Relaxed structures from a DFT study of the gas-phase reaction Mo(cyclo[CH2CHCHCHCHCHCH])(CO)2 + Si(OH)2(OSiH3)2 → MoH(cyclo[CH2CHCHCHCHCHCH])(OSi(OH)(OSiH3)2)(CO)2; second reactant: a molecular model of a geminal silanol, surface modeled: silica

They can include metastable forms and fragments. Learned potentials proposed many of the starting structures.

A free molecule (9 C, 16 H, 1 Mo, 6 O and 3 Si atoms, singlet), relaxed in ωB97X-D3(BJ):
35
pbc="F F F"
Mo 0.37 0.379 1.205
C -0.547 1.449 2.978
H -0.358 1.22 4.029
C 0.393 2.332 2.369
H 1.2 2.67 3.023
C 0.497 2.731 1.005
H 1.436 3.229 0.746
C -0.294 2.286 -0.037
H 0.1 2.447 -1.043
C -1.754 1.896 0.064
H -2.374 2.775 0.318
H -2.077 1.544 -0.923
C -1.997 0.774 1.052
H -2.674 -0.018 0.722
C -1.656 0.767 2.385
H -2.102 -0.008 3.015
C 2.302 0.289 0.622
O 3.41 0.252 0.355
C 0.34 -1.54 1.863
O 0.342 -2.612 2.248
H 1.451 0.155 2.476
O -0.1 -0.566 -0.597
Si 0.614 -0.663 -2.008
O 1.217 0.795 -2.483
H 1.831 0.77 -3.222
O 1.874 -1.716 -2.027
Si 2.116 -3.103 -1.191
H 3.095 -3.936 -1.933
H 2.664 -2.805 0.158
H 0.844 -3.856 -1.032
O -0.486 -1.191 -3.106
Si -2.049 -1.592 -2.811
H -2.815 -0.434 -2.274
H -2.661 -2.002 -4.1
H -2.152 -2.717 -1.846

The reactants' complex (9 C, 16 H, 1 Mo, 6 O and 3 Si atoms, singlet), relaxed in ωB97X-D3(BJ):
35
pbc="F F F"
Mo 0.459 1.547 0.64
C -0.267 2.13 2.773
H -0.788 3.047 3.06
C -1.092 1.087 2.281
H -2.16 1.316 2.238
C -0.702 -0.157 1.7
H -1.492 -0.728 1.203
C 0.617 -0.587 1.541
H 0.755 -1.456 0.894
C 1.754 -0.275 2.494
H 1.521 -0.606 3.522
H 2.641 -0.834 2.168
C 2.068 1.204 2.456
H 3.117 1.505 2.387
C 1.165 2.187 2.816
H 1.568 3.191 2.984
C 1.152 3.329 0.009
O 1.53 4.334 -0.388
C 1.592 0.795 -0.793
O 2.26 0.317 -1.602
O -1.371 -2.762 -0.307
H -1.369 -3.707 -0.131
Si -0.485 -2.243 -1.584
O 1.078 -2.583 -1.232
H 1.746 -2.174 -1.791
O -0.916 -3.021 -2.949
Si -1.821 -2.538 -4.236
H -1.075 -1.547 -5.052
H -3.1 -1.936 -3.78
H -2.106 -3.739 -5.058
O -0.747 -0.677 -1.788
Si -1.085 0.848 -1.193
H -1.08 1.682 -2.423
H -0.86 2.32 -0.118
H -2.505 0.729 -0.74
